Relaxed structures from a DFT study of these cases:
- an O vacancy with added NH near the interface of amorphous SiO2 on amorphous InGaZnO4 (model 2)
- an O vacancy near the interface of amorphous SiO2 on amorphous InGaZnO4 (model 2)

They can include metastable forms and reference structures, such as a clean host or a free molecule. Learned potentials proposed many of the starting structures, and made any amorphous part.

A periodic cell (Ga20HIn20NO149Si35Zn20, charge +3, net moment 1 μB), relaxed in r2SCAN:
246
Lattice="11 0 0 0 11 0 0 0 26.7144" pbc="T T T"
O 3.485 9.03 0.124
In 0.004 9.324 0.075
Zn 9.005 1.206 0.233
O 7.008 1.375 0.152
O 7.259 3.866 0.532
Zn 10.713 3.536 0.611
O 6.712 6.859 0.757
O 6.805 9.45 0.944
Zn 5.883 0.132 0.963
Ga 2.564 10.562 1.126
O 9.682 10.612 1.079
Zn 2.715 7.608 1.275
N 9.856 8.065 1.532
Zn 2.304 2.591 1.72
O 3.935 6.217 1.679
O 4.241 0.022 1.804
O 9.506 2.463 1.773
O 1.444 9.192 1.764
O 0.96 4.149 2.025
O 9.072 5.51 2.005
O 1.606 0.875 2.157
Zn 10.524 0.807 2.509
Zn 10.696 6.47 2.471
In 8.314 9.338 2.481
In 7.85 3.411 2.632
In 5.693 6.65 2.596
O 1.476 6.882 2.875
O 3.467 3.337 2.981
In 2.825 5.268 3.217
O 6.546 2.007 3.395
O 7.401 7.634 3.523
Ga 4.577 10.248 3.489
O 6.733 5.062 3.627
Ga 1.598 8.626 3.635
O 8.905 10.956 3.59
O 3.51 8.751 3.661
O 6.395 10.192 3.754
In 0.069 3.643 3.851
Ga 8.445 5.999 3.85
Zn 4.761 2.416 4.027
Zn 1.913 0.856 4.28
O 0.151 1.67 4.257
O 9.113 4.097 4.335
O 4.428 6.272 4.41
O 10.062 6.717 4.405
O 3.858 0.622 4.486
Ga 7.303 0.729 4.526
O 0.897 10.047 4.604
O 1.532 4.692 5.081
Zn 10.05 0.132 5.197
Zn 6.851 8.677 5.206
Ga 5.705 5.16 5.355
Ga 3.681 7.73 5.44
O 1.753 7.794 5.51
O 4.533 3.67 5.604
O 8.624 1.406 5.705
O 4.985 9.033 5.938
Ga 2.738 3.649 6.149
O 8.33 9.572 6.091
O 6.173 0.966 6.226
In 0.209 6.369 6.175
O 6.611 6.763 6.173
O 2.338 1.826 6.254
In 9.028 3.304 6.442
O 7.022 4.256 6.404
In 4.28 0.101 6.515
Ga 1.076 9.504 6.46
O 10.97 10.985 6.934
O 9.517 5.338 7.028
O 3.921 6.671 7
Zn 7.863 0.44 7.345
Zn 6.141 2.715 7.263
Ga 7.732 5.833 7.34
O 2.678 9.899 7.251
Ga 0.874 1.502 7.404
O 10.895 3.055 7.425
Zn 5.485 7.747 7.505
O 10.878 8.343 7.466
Ga 9.054 8.875 7.597
O 2.716 4.141 7.915
O 8.01 2.319 8.144
O 1.024 6.123 8.234
Ga 2.936 5.993 8.369
O 8.318 7.392 8.402
O 4.42 0.653 8.568
Zn 0.202 4.414 8.782
O 8.339 10.145 8.79
Zn 3.326 2.524 8.85
O 5.362 3.105 8.976
O 5.394 8.762 9.04
O 1.671 1.415 9.063
O 7.17 5.29 9.07
In 3.526 9.763 9.17
Ga 0.666 7.847 9.257
O 2.564 7.79 9.528
Ga 8.568 2.714 9.826
O 4.152 5.793 9.788
Ga 5.632 4.674 9.903
Ga 8.7 6.162 9.866
O 9.954 1.543 10.136
O 0.416 9.573 10.078
Zn 9.768 10.622 10.054
O 9.459 4.396 10.165
In 6.978 8.971 10.324
In 5.256 1.389 10.42
O 10.371 7.06 10.37
Ga 0.702 1.963 10.496
O 1.017 3.818 10.739
O 3.65 2.668 10.825
O 3.458 10.641 11.047
O 7.313 2.17 11.097
Ga 3.716 7.108 11.116
O 7.889 7.163 11.197
O 6.042 10.657 11.299
O 8.658 9.803 11.543
Ga 2.711 3.957 11.627
O 5.887 4.774 11.727
In 1.555 10.129 11.734
O 5.32 7.902 11.848
Zn 10.487 4.511 11.898
O 0.876 1.106 12.089
O 2.961 5.721 12.217
O 2.724 8.305 12.233
In 9.585 8.075 12.295
In 7.528 0.426 12.506
O 10.842 6.321 12.524
Zn 6.897 3.421 12.655
In 4.39 9.688 12.743
In 6.677 6.424 12.775
Zn 1.513 7.087 13.143
O 0.313 8.97 13.319
O 2.526 3.448 13.385
O 6.126 1.904 13.49
O 8.106 4.747 13.463
O 10.361 3.516 13.611
O 8.989 0.798 13.804
O 2.408 10.483 13.775
In 0.946 2.086 13.89
O 8.218 7.516 13.854
O 5.645 10.526 14.146
In 3.44 5.061 14.266
O 5.258 6.2 14.384
Si 1.12 9.842 14.49
Si 9.158 4.129 14.566
Si 5.589 1.034 14.763
O 0.138 0.062 14.944
O 2.122 6.532 15.012
Si 9.494 0.025 15.1
O 4.114 1.52 15.226
O 8.898 9.544 15.226
O 8.299 3.058 15.411
Si 8.165 8.126 15.363
O 4.01 8.22 15.575
O 1.615 2.477 15.727
O 9.82 5.112 15.691
Si 5.281 7.217 15.688
O 6.59 8.123 15.754
O 1.429 8.932 15.773
O 6.586 1.198 16.04
Si 2.505 7.765 16.038
O 3.847 3.977 16.148
Si 3.136 2.402 16.15
O 9.177 0.807 16.463
Si 7.983 1.889 16.485
O 8.909 7.334 16.536
O 5.068 6.209 16.933
Si 9.383 5.887 17.065
Si 4.635 4.732 17.422
O 2.546 7.471 17.606
O 3.151 1.928 17.675
O 5.908 3.874 17.828
O 8.181 5.119 17.82
O 8.005 2.464 17.985
O 10.541 6.138 18.161
O 0.743 0.753 18.437
Si 7.397 3.869 18.474
O 3.634 4.809 18.656
Si 2.018 1.74 18.808
Si 2.572 7.892 19.177
O 1.402 3.157 19.276
O 9.877 9.739 19.299
O 2.973 9.434 19.426
Si 10.86 0.021 19.599
Si 10.855 6.517 19.716
O 1.128 7.502 19.759
O 2.902 1.053 19.982
O 3.649 7.027 19.997
O 7.392 3.921 20.079
Si 3.793 5.437 20.152
O 9.917 1.093 20.396
O 0.122 5.121 20.512
O 9.701 7.382 20.47
Si 2.57 10.568 20.522
Si 9.312 8.945 20.641
Si 1.262 3.976 20.661
O 0.973 10.488 20.668
O 5.247 5.224 20.751
O 2.653 4.727 21.042
O 7.725 8.979 21.026
Si 6.528 4.469 21.331
Si 9.394 0.541 21.834
O 0.98 2.869 21.813
O 9.835 9.932 21.888
O 7.774 0.469 21.976
O 3.236 10.418 21.963
O 5.986 3.249 22.242
O 7.397 5.517 22.18
Si 7.266 9.932 22.279
O 5.68 9.749 22.376
O 10.036 1.482 22.982
Si 4.444 10.564 22.993
Si 0.454 2.238 23.182
O 4.975 1.054 23.295
O 9.633 4.935 23.409
O 8.913 7.352 23.442
Si 8.283 5.851 23.472
Si 5.402 2.572 23.558
O 7.851 9.649 23.791
O 1.39 1.201 24.036
O 4.025 3.263 24.145
O 1.041 5.936 24.189
O 0.463 3.432 24.281
Si 8.912 8.617 24.44
O 3.923 9.949 24.398
Si 10.822 4.881 24.461
O 6.524 2.749 24.739
O 7.499 5.572 24.837
O 3.282 7.367 24.781
O 10.347 9.162 24.885
Si 2.225 6.261 25.226
Si 4.055 8.687 25.37
O 5.633 8.341 25.492
Si 1.212 1.302 25.648
Si 3.542 3.432 25.665
O 2.903 4.91 25.819
O 8.249 8.095 25.89
O 10.338 5.043 26.052
O 10.793 1.835 26.238
O 2.392 2.369 26.252
Si 6.397 2.821 26.348
O 1.541 10.841 26.278
O 1.378 6.951 26.517
Si 6.782 8.22 26.591
O 4.8 3.079 26.657
In 8.29 5.643 26.697
H 0.607 6.37 26.687

A periodic cell (Ga20HIn20NO149Si35Zn20, charge +3, net moment 1 μB), relaxed in r2SCAN:
246
Lattice="11 0 0 0 11 0 0 0 26.7144" pbc="T T T"
In 8.201 5.677 0.02
O 6.994 1.381 0.135
In 0.08 9.171 0.056
Zn 8.999 1.119 0.217
O 3.516 9.04 0.153
O 7.226 3.873 0.533
Zn 10.736 3.442 0.642
O 6.655 6.913 0.754
O 6.843 9.503 0.936
Zn 5.874 0.161 0.985
O 9.751 10.548 1.043
Ga 2.574 10.543 1.127
Zn 2.643 7.534 1.194
N 9.845 8.038 1.565
O 9.469 2.406 1.732
Zn 2.316 2.589 1.714
O 3.939 6.222 1.689
O 4.239 0.037 1.826
O 1.462 9.178 1.78
O 9.08 5.489 1.947
O 0.922 4.152 2.015
O 1.615 0.873 2.146
Zn 10.754 6.415 2.397
Zn 10.548 0.775 2.48
In 8.339 9.34 2.476
In 7.85 3.391 2.619
In 5.679 6.685 2.617
O 1.503 6.866 2.891
O 3.435 3.332 3.011
In 2.852 5.28 3.237
O 6.537 1.999 3.389
O 7.415 7.633 3.516
Ga 4.585 10.251 3.499
O 6.744 5.069 3.607
Ga 1.621 8.613 3.63
O 8.914 10.967 3.569
O 3.53 8.753 3.698
Ga 8.465 5.994 3.812
O 6.403 10.187 3.763
In 0.093 3.646 3.878
Zn 4.758 2.415 4.034
O 0.159 1.666 4.238
Zn 1.921 0.85 4.272
O 9.116 4.081 4.302
O 4.443 6.278 4.427
O 10.093 6.677 4.355
O 3.864 0.623 4.498
Ga 7.309 0.727 4.522
O 0.908 10.04 4.597
O 1.546 4.696 5.093
Zn 10.063 0.135 5.18
Zn 6.864 8.675 5.207
Ga 5.729 5.16 5.346
Ga 3.692 7.742 5.458
O 1.761 7.793 5.518
O 4.545 3.675 5.606
O 8.633 1.403 5.696
O 5.008 9.034 5.961
O 8.349 9.571 6.082
O 6.184 0.969 6.226
Ga 2.752 3.651 6.158
In 0.216 6.374 6.158
O 6.621 6.763 6.173
O 2.344 1.833 6.256
In 9.034 3.303 6.43
O 7.037 4.253 6.395
In 4.295 0.096 6.521
Ga 1.084 9.504 6.454
O 10.976 10.987 6.923
O 9.525 5.34 6.995
O 3.928 6.677 7.01
O 2.686 9.897 7.25
Zn 7.875 0.441 7.34
Zn 6.15 2.717 7.261
Ga 7.748 5.834 7.332
Ga 0.879 1.502 7.4
O 10.898 3.055 7.419
Zn 5.501 7.74 7.514
O 10.885 8.345 7.461
Ga 9.063 8.876 7.594
O 2.716 4.144 7.925
O 8.018 2.32 8.138
O 1.026 6.126 8.23
Ga 2.938 6 8.374
O 8.334 7.387 8.397
O 4.427 0.65 8.572
Zn 0.233 4.406 8.777
O 8.342 10.143 8.786
Zn 3.332 2.521 8.851
O 5.367 3.107 8.972
O 1.674 1.416 9.061
O 7.177 5.289 9.06
O 5.397 8.754 9.051
In 3.53 9.758 9.17
Ga 0.667 7.846 9.252
O 2.566 7.788 9.53
Ga 8.574 2.716 9.822
O 4.159 5.795 9.79
Ga 5.639 4.677 9.897
Ga 8.705 6.16 9.865
O 9.957 1.54 10.133
O 0.418 9.572 10.074
Zn 9.771 10.62 10.051
O 9.463 4.395 10.164
In 6.981 8.972 10.329
In 5.265 1.391 10.419
O 10.375 7.061 10.37
Ga 0.704 1.959 10.495
O 1.022 3.815 10.736
O 3.657 2.665 10.826
O 3.458 10.636 11.046
O 7.319 2.169 11.095
Ga 3.723 7.107 11.119
O 7.891 7.161 11.195
O 6.045 10.658 11.303
O 8.661 9.802 11.543
Ga 2.716 3.953 11.625
O 5.896 4.774 11.721
In 1.556 10.125 11.732
Zn 10.49 4.508 11.896
O 5.324 7.902 11.854
O 0.876 1.103 12.089
O 2.965 5.717 12.216
O 2.727 8.302 12.234
In 9.588 8.072 12.293
In 7.533 0.426 12.505
O 10.844 6.318 12.523
Zn 6.899 3.42 12.654
In 4.391 9.689 12.744
In 6.681 6.422 12.776
Zn 1.514 7.083 13.139
O 0.314 8.971 13.316
O 2.526 3.444 13.383
O 6.131 1.904 13.491
O 8.103 4.745 13.471
O 10.362 3.518 13.612
O 8.991 0.793 13.808
O 2.409 10.482 13.775
In 0.945 2.084 13.889
O 8.223 7.513 13.854
O 5.643 10.527 14.148
In 3.439 5.058 14.264
O 5.257 6.197 14.382
Si 1.121 9.841 14.488
Si 9.159 4.127 14.571
Si 5.59 1.034 14.763
O 0.141 0.061 14.947
O 2.12 6.527 15.009
Si 9.496 0.021 15.104
O 4.116 1.523 15.226
O 8.906 9.537 15.23
O 8.305 3.053 15.417
Si 8.164 8.122 15.363
O 4.007 8.215 15.575
O 1.614 2.479 15.725
O 9.817 5.109 15.7
Si 5.281 7.216 15.685
O 6.587 8.127 15.746
O 1.428 8.929 15.77
O 6.586 1.195 16.041
Si 2.502 7.76 16.035
Si 3.135 2.402 16.15
O 3.845 3.978 16.149
O 9.176 0.799 16.468
Si 7.984 1.884 16.488
O 8.894 7.326 16.542
O 5.076 6.207 16.931
Si 9.375 5.883 17.072
Si 4.637 4.732 17.421
O 2.539 7.464 17.602
O 3.145 1.925 17.674
O 5.905 3.866 17.826
O 8.178 5.109 17.832
O 8.002 2.455 17.991
O 10.529 6.14 18.171
O 0.73 0.758 18.438
Si 7.391 3.859 18.479
O 3.638 4.816 18.656
Si 2.008 1.741 18.804
Si 2.562 7.898 19.169
O 1.397 3.163 19.268
O 9.858 9.745 19.308
O 2.962 9.441 19.409
Si 10.849 0.024 19.601
Si 10.848 6.526 19.722
O 1.115 7.517 19.753
O 2.888 1.056 19.983
O 3.635 7.037 19.997
O 7.375 3.905 20.086
Si 3.796 5.449 20.149
O 9.915 1.1 20.403
O 0.132 5.131 20.519
O 9.694 7.388 20.483
Si 2.561 10.567 20.515
Si 1.27 3.98 20.654
O 5.256 5.257 20.743
Si 9.301 8.953 20.654
O 0.964 10.485 20.663
O 2.663 4.724 21.038
O 7.716 8.992 21.051
Si 6.512 4.466 21.333
Si 9.396 0.548 21.843
O 0.988 2.872 21.807
O 9.833 9.94 21.897
O 7.777 0.485 21.994
O 3.229 10.404 21.952
O 5.932 3.263 22.241
O 7.402 5.49 22.192
Si 7.261 9.953 22.303
O 5.675 9.786 22.411
O 10.048 1.49 22.987
Si 4.415 10.581 23.004
Si 0.472 2.235 23.177
O 4.901 1.088 23.298
O 9.691 4.977 23.351
O 8.884 7.362 23.438
Si 8.309 5.846 23.459
Si 5.345 2.6 23.564
O 7.856 9.667 23.811
O 1.404 1.206 24.039
O 1.125 5.988 24.131
O 3.985 3.315 24.16
O 0.482 3.451 24.261
Si 10.929 4.933 24.329
Si 8.908 8.621 24.446
O 3.884 9.967 24.405
O 6.48 2.762 24.734
O 7.581 5.501 24.839
O 3.328 7.368 24.818
O 10.345 9.148 24.883
Si 2.193 6.346 25.312
Si 4.058 8.712 25.384
O 5.654 8.424 25.475
Si 1.219 1.281 25.653
Si 3.505 3.478 25.685
O 2.842 4.939 25.869
O 8.242 8.074 25.892
O 10.46 5.144 25.997
O 10.786 1.834 26.204
O 2.373 2.379 26.261
Si 6.368 2.825 26.344
O 1.547 10.825 26.28
H 0.071 5.875 26.367
O 1.282 6.996 26.512
Si 6.779 8.275 26.591
O 4.773 3.1 26.662

A periodic cell (Ga20HIn20NO149Si35Zn20, charge +3, net moment 1 μB), relaxed in r2SCAN:
246
Lattice="11 0 0 0 11 0 0 0 26.7144" pbc="T T T"
O 1.283 6.984 0.054
In 0.087 9.165 0.09
Zn 8.926 1.068 0.223
O 6.914 1.276 0.158
O 3.551 9.097 0.177
Zn 10.633 3.386 0.538
O 7.156 3.773 0.579
O 6.708 6.774 0.702
H 9.147 7.696 0.7
O 6.787 9.343 0.934
Zn 5.8 10.964 0.895
O 9.703 10.513 1.08
Ga 2.55 10.576 1.15
Zn 2.749 7.637 1.29
N 9.794 7.903 1.465
Zn 0.058 6.215 1.618
O 9.437 2.366 1.732
Zn 2.288 2.651 1.651
O 3.987 6.265 1.724
O 4.215 0.061 1.847
O 1.46 9.201 1.818
O 0.874 4.174 1.886
O 9.134 5.477 1.941
O 1.597 0.921 2.142
In 8.392 9.316 2.44
Zn 10.548 0.809 2.452
In 5.775 6.669 2.589
In 7.907 3.444 2.66
O 1.414 6.802 2.931
O 3.327 3.347 3.066
In 2.894 5.352 3.279
O 6.575 2.078 3.465
O 7.452 7.674 3.484
Ga 4.561 10.234 3.502
O 6.849 5.116 3.618
Ga 1.505 8.544 3.646
O 8.918 10.961 3.603
Ga 8.656 6.099 3.728
O 3.458 8.765 3.711
O 6.39 10.199 3.739
In 0.182 3.691 3.805
Zn 4.749 2.436 3.972
Zn 1.923 0.871 4.238
O 0.165 1.705 4.244
O 9.24 4.135 4.329
O 4.502 6.306 4.433
O 3.863 0.635 4.487
Ga 7.287 0.716 4.506
O 0.834 10.038 4.598
O 9.951 6.929 4.671
Zn 10.103 0.13 5.145
O 1.579 4.713 5.104
Zn 6.892 8.662 5.182
Ga 5.814 5.177 5.304
Ga 3.694 7.77 5.442
O 1.755 7.817 5.537
O 4.615 3.685 5.589
O 8.67 1.356 5.709
O 5.02 9.061 5.935
Ga 2.807 3.662 6.122
O 8.302 9.61 6.133
O 6.211 0.977 6.216
In 0.21 6.379 6.188
O 6.638 6.768 6.196
O 2.386 1.844 6.255
In 9.082 3.313 6.384
O 7.106 4.255 6.373
In 4.298 0.112 6.504
Ga 1.083 9.495 6.456
O 10.983 0.014 6.893
O 3.908 6.737 7.015
Zn 6.142 2.746 7.203
O 9.568 5.285 7.194
O 2.677 9.937 7.247
Zn 7.869 0.4 7.338
Ga 7.771 5.831 7.341
Ga 0.916 1.513 7.383
O 10.898 3.029 7.421
Zn 5.508 7.757 7.499
O 10.891 8.376 7.51
Ga 9.063 8.868 7.602
O 2.8 4.146 7.885
O 7.982 2.304 8.107
O 1.044 6.124 8.236
Ga 2.944 5.988 8.355
O 8.319 7.396 8.412
O 4.433 0.666 8.559
Zn 0.036 4.485 8.713
Zn 3.349 2.527 8.825
O 8.347 10.139 8.808
O 5.393 3.105 8.945
O 5.402 8.78 9.032
O 1.695 1.43 9.055
O 7.161 5.29 9.062
In 3.53 9.764 9.161
Ga 0.672 7.851 9.27
O 2.568 7.809 9.544
Ga 8.551 2.698 9.806
O 4.146 5.793 9.788
Ga 5.626 4.68 9.902
Ga 8.688 6.156 9.871
O 9.95 1.54 10.09
O 0.415 9.574 10.098
Zn 9.768 10.616 10.077
O 9.434 4.38 10.174
In 6.985 8.96 10.322
In 5.259 1.364 10.423
O 10.371 7.045 10.365
Ga 0.687 1.988 10.463
O 1.012 3.825 10.741
O 3.708 2.734 10.781
O 3.471 10.666 11.036
O 7.303 2.151 11.08
Ga 3.712 7.115 11.112
O 7.889 7.157 11.204
O 6.044 10.639 11.302
Ga 2.7 3.974 11.603
O 8.656 9.795 11.555
O 5.895 4.77 11.721
In 1.564 10.148 11.731
O 5.322 7.896 11.84
Zn 10.49 4.508 11.899
O 0.868 1.122 12.057
O 2.95 5.731 12.213
O 2.733 8.322 12.237
In 9.586 8.069 12.304
In 7.514 0.406 12.522
O 10.845 6.322 12.517
Zn 6.9 3.412 12.647
In 4.394 9.683 12.736
In 6.675 6.416 12.78
Zn 1.514 7.1 13.141
O 0.317 8.973 13.313
O 2.555 3.428 13.353
O 6.113 1.902 13.478
O 8.102 4.733 13.467
O 10.363 3.515 13.613
O 8.98 0.779 13.808
O 2.397 10.506 13.766
In 0.952 2.082 13.868
O 8.219 7.5 13.858
O 5.643 10.528 14.135
In 3.431 5.054 14.258
O 5.247 6.199 14.376
Si 1.118 9.848 14.484
Si 9.155 4.118 14.572
Si 5.579 1.035 14.757
O 0.134 0.065 14.94
O 2.114 6.527 15.003
Si 9.491 0.008 15.104
O 4.104 1.518 15.222
O 8.917 9.517 15.229
O 8.303 3.038 15.41
Si 8.156 8.111 15.366
O 3.998 8.217 15.57
O 1.612 2.5 15.7
O 9.802 5.101 15.704
Si 5.272 7.218 15.681
O 6.574 8.135 15.73
O 1.428 8.934 15.762
O 6.577 1.19 16.029
Si 2.495 7.759 16.034
Si 3.127 2.406 16.143
O 3.844 3.978 16.136
O 9.164 0.782 16.467
Si 7.976 1.872 16.484
O 8.856 7.304 16.552
O 5.067 6.209 16.925
Si 9.366 5.869 17.084
Si 4.633 4.73 17.413
O 2.526 7.463 17.599
O 3.126 1.929 17.664
O 5.906 3.866 17.801
O 8.192 5.083 17.866
O 7.989 2.434 17.986
O 10.534 6.148 18.158
O 0.72 0.756 18.421
Si 7.379 3.834 18.486
O 3.627 4.801 18.643
Si 1.994 1.739 18.801
Si 2.558 7.886 19.171
O 1.379 3.157 19.268
O 9.844 9.747 19.283
O 2.958 9.429 19.412
Si 10.835 0.023 19.584
Si 10.838 6.52 19.718
O 1.119 7.494 19.763
O 2.879 1.046 19.971
O 3.644 7.022 19.978
O 7.329 3.839 20.089
Si 3.775 5.431 20.141
O 9.904 1.103 20.382
O 0.093 5.117 20.508
O 9.682 7.394 20.459
Si 2.546 10.56 20.51
Si 9.284 8.956 20.631
O 0.949 10.477 20.642
Si 1.237 3.974 20.656
O 5.224 5.206 20.743
O 2.626 4.732 21.025
O 7.697 8.998 21.017
Si 6.494 4.443 21.337
Si 9.379 0.555 21.821
O 0.972 2.862 21.805
O 9.816 9.944 21.872
O 7.759 0.49 21.963
O 3.202 10.4 21.953
O 7.407 5.509 22.11
O 5.934 3.27 22.3
Si 7.246 9.957 22.272
O 5.66 9.804 22.385
O 10.021 1.492 22.97
Si 4.392 10.567 23.004
Si 0.445 2.237 23.178
O 4.847 1.082 23.322
O 9.61 4.922 23.392
Si 8.264 5.846 23.422
O 8.891 7.349 23.399
Si 5.309 2.592 23.598
O 7.85 9.66 23.772
O 1.369 1.174 24.021
O 3.951 3.321 24.187
O 0.463 3.432 24.272
O 0.911 5.977 24.379
Si 8.895 8.605 24.412
O 3.878 9.904 24.389
Si 10.755 4.848 24.497
O 6.424 2.713 24.792
O 7.426 5.556 24.753
O 3.134 7.359 24.928
O 10.313 9.139 24.921
Si 3.99 8.662 25.395
Si 2.043 6.302 25.484
O 5.565 8.27 25.468
Si 1.165 1.23 25.631
Si 3.442 3.453 25.703
O 8.181 8.057 25.817
O 2.781 4.903 25.955
O 10.155 4.862 26.044
O 10.715 1.714 26.181
O 2.303 2.344 26.251
O 1.534 10.789 26.283
Si 6.286 2.728 26.4
Si 6.735 8.142 26.54
In 8.177 5.471 26.625
O 4.691 3.03 26.701

A periodic cell (Ga20HIn20NO149Si35Zn20, charge +4), relaxed in r2SCAN:
246
Lattice="11 0 0 0 11 0 0 0 26.7144" pbc="T T T"
O 4.718 3.077 -0.001
O 3.557 9.07 0.146
O 6.904 1.32 0.224
Zn 8.919 0.959 0.269
Zn 10.542 3.295 0.451
O 7.226 3.861 0.549
Zn 5.665 0.009 0.742
O 6.686 6.783 0.68
O 6.691 9.39 0.867
O 9.605 10.281 1.107
Ga 2.501 10.548 1.151
N 9.461 6.349 1.297
Zn 2.809 7.633 1.276
Zn 0.418 6.029 1.371
Zn 2.215 2.62 1.634
H 9.073 7.245 1.595
O 9.386 2.325 1.716
O 3.986 6.224 1.738
O 1.368 9.14 1.743
O 4.159 0.067 1.813
O 0.774 4.106 1.819
O 1.52 0.879 2.118
O 9.113 5.434 2.337
Zn 10.508 0.812 2.512
In 8.084 9.562 2.489
In 5.789 6.658 2.576
In 7.875 3.46 2.669
O 1.424 6.775 2.896
O 3.245 3.346 3.03
In 2.926 5.356 3.357
O 7.493 7.741 3.421
O 6.522 2.144 3.493
Ga 4.526 10.266 3.485
O 8.874 0.089 3.601
Ga 1.489 8.529 3.633
O 3.432 8.786 3.639
O 6.826 5.159 3.704
O 6.366 10.277 3.733
In 0.128 3.743 3.809
Zn 4.678 2.469 3.963
Ga 8.551 6.095 4.062
O 0.163 1.754 4.247
Zn 1.888 0.872 4.251
O 9.19 4.127 4.427
O 4.504 6.373 4.426
O 3.833 0.657 4.472
Ga 7.253 0.83 4.582
O 0.833 10.039 4.567
O 9.88 7.01 4.829
O 1.541 4.732 5.109
Zn 10.073 0.191 5.175
Zn 6.876 8.706 5.205
Ga 5.738 5.203 5.362
Ga 3.678 7.806 5.446
O 4.512 3.752 5.52
O 1.756 7.814 5.507
O 8.636 1.421 5.764
O 5.003 9.097 5.888
O 6.665 6.8 6.143
O 8.294 9.652 6.128
Ga 2.748 3.672 6.155
O 6.169 1.007 6.25
O 2.386 1.842 6.279
In 0.201 6.391 6.265
O 7.025 4.275 6.428
Ga 1.068 9.516 6.439
In 4.25 0.162 6.517
In 9.07 3.336 6.486
O 0 0.036 6.897
O 3.948 6.734 7.001
O 9.519 5.312 7.247
O 2.683 9.909 7.23
Zn 6.172 2.732 7.292
Zn 7.911 0.431 7.371
Ga 0.909 1.533 7.415
O 10.93 3.076 7.449
Ga 7.722 5.849 7.374
Zn 5.523 7.801 7.481
O 10.883 8.381 7.485
Ga 9.052 8.865 7.598
O 2.818 4.157 7.913
O 7.98 2.317 8.178
O 1.066 6.117 8.23
Ga 2.973 6.02 8.37
O 8.205 7.443 8.403
O 4.411 0.681 8.588
Zn 0.09 4.483 8.815
O 8.384 10.162 8.796
Zn 3.377 2.54 8.863
O 5.359 3.108 8.991
O 5.419 8.833 9.002
O 1.718 1.476 9.073
O 7.172 5.269 9.09
In 3.518 9.754 9.169
Ga 0.669 7.868 9.268
O 2.578 7.788 9.531
O 4.172 5.797 9.798
Ga 8.58 2.703 9.877
Ga 8.719 6.163 9.852
Ga 5.645 4.687 9.952
O 9.977 1.523 10.091
O 0.494 9.618 10.051
Zn 9.799 10.588 10.09
O 9.464 4.381 10.207
O 10.333 7.088 10.26
In 6.992 8.906 10.332
In 5.26 1.32 10.485
Ga 0.699 1.992 10.501
O 3.705 2.697 10.822
O 1.029 3.833 10.761
O 7.312 2.127 11.106
Ga 3.716 7.091 11.138
O 3.494 10.626 11.057
O 7.887 7.111 11.204
O 6.076 10.597 11.31
O 8.698 9.733 11.53
Ga 2.709 3.958 11.641
O 5.888 4.736 11.766
O 5.328 7.877 11.83
In 1.573 10.13 11.755
Zn 10.531 4.606 11.951
O 0.908 1.114 12.075
O 2.977 5.704 12.235
In 9.638 7.977 12.288
O 2.726 8.28 12.255
In 7.551 0.347 12.529
Zn 6.92 3.382 12.687
O 10.845 6.314 12.716
In 6.698 6.396 12.801
In 4.4 9.637 12.774
Zn 1.494 7.078 13.201
O 0.342 9.015 13.308
O 2.581 3.405 13.387
O 6.135 1.845 13.468
O 8.109 4.722 13.482
O 10.359 3.471 13.601
O 9.031 0.721 13.793
O 8.206 7.527 13.845
O 2.457 10.48 13.78
In 0.94 2.075 13.889
O 5.678 10.478 14.14
In 3.463 5.055 14.278
O 5.268 6.218 14.388
Si 1.163 9.843 14.495
Si 9.172 4.09 14.571
Si 5.606 0.987 14.756
O 0.19 0.074 14.955
O 2.168 6.518 15.048
Si 9.542 10.976 15.107
O 4.132 1.482 15.208
O 8.987 9.483 15.263
O 8.299 3 15.382
Si 8.188 8.095 15.37
O 4.035 8.23 15.603
O 1.653 2.518 15.7
O 9.835 5.032 15.722
Si 5.306 7.226 15.703
O 6.613 8.134 15.769
O 1.455 8.921 15.769
O 6.604 1.142 16.025
Si 3.175 2.388 16.128
O 3.898 3.949 16.125
Si 2.534 7.761 16.064
O 9.203 0.768 16.454
Si 8 1.838 16.466
O 8.892 7.252 16.528
O 5.096 6.196 16.932
Si 9.397 5.828 17.082
Si 4.667 4.715 17.408
O 3.146 1.88 17.639
O 2.557 7.477 17.631
O 5.93 3.843 17.804
O 8.222 5.055 17.877
O 8.016 2.401 17.965
O 10.566 6.121 18.154
O 0.735 0.71 18.396
Si 7.409 3.796 18.472
O 3.632 4.784 18.615
Si 2.003 1.706 18.766
O 1.383 3.13 19.208
Si 2.575 7.867 19.208
O 9.87 9.697 19.266
O 2.98 9.404 19.479
Si 10.843 10.989 19.558
Si 10.857 6.487 19.713
O 1.128 7.474 19.784
O 2.884 1.035 19.952
O 3.649 6.982 20.008
O 7.357 3.763 20.075
Si 3.785 5.388 20.121
O 9.888 1.06 20.341
O 0.116 5.08 20.498
O 9.688 7.349 20.454
Si 2.55 10.565 20.529
Si 1.254 3.927 20.608
Si 9.29 8.911 20.606
O 5.24 5.146 20.698
O 0.949 10.487 20.65
O 2.646 4.665 21.001
O 7.699 8.963 20.991
Si 6.533 4.429 21.289
O 0.992 2.784 21.733
Si 9.379 0.515 21.785
O 7.763 0.459 21.944
O 9.812 9.902 21.853
O 7.467 5.553 21.959
O 3.187 10.465 21.99
Si 7.234 9.93 22.231
O 6.016 3.31 22.336
O 5.644 9.802 22.34
O 10.045 1.435 22.935
Si 4.416 10.6 22.995
Si 0.476 2.167 23.108
O 4.923 1.097 23.325
O 9.629 4.893 23.298
Si 8.3 5.841 23.289
O 8.95 7.332 23.384
Si 5.37 2.611 23.608
O 7.812 9.614 23.745
O 1.399 1.128 23.986
O 3.997 3.323 24.192
O 0.501 3.373 24.192
O 0.916 5.934 24.315
Si 10.773 4.779 24.401
Si 8.878 8.589 24.386
O 3.925 9.946 24.4
O 7.379 5.552 24.572
O 6.469 2.725 24.82
O 3.148 7.375 24.827
O 10.298 9.158 24.871
Si 4.006 8.66 25.35
Si 2.071 6.304 25.374
O 5.574 8.241 25.422
Si 1.189 1.222 25.588
Si 3.468 3.466 25.698
O 8.2 8.053 25.826
O 10.141 4.725 25.921
O 2.791 4.922 25.918
O 10.713 1.605 26.165
O 2.31 2.35 26.227
O 1.574 10.777 26.241
Si 6.324 2.785 26.422
In 8.187 5.561 26.389
Si 6.727 8.146 26.515
O 1.327 7.042 26.655
In 0.107 9.228 26.696
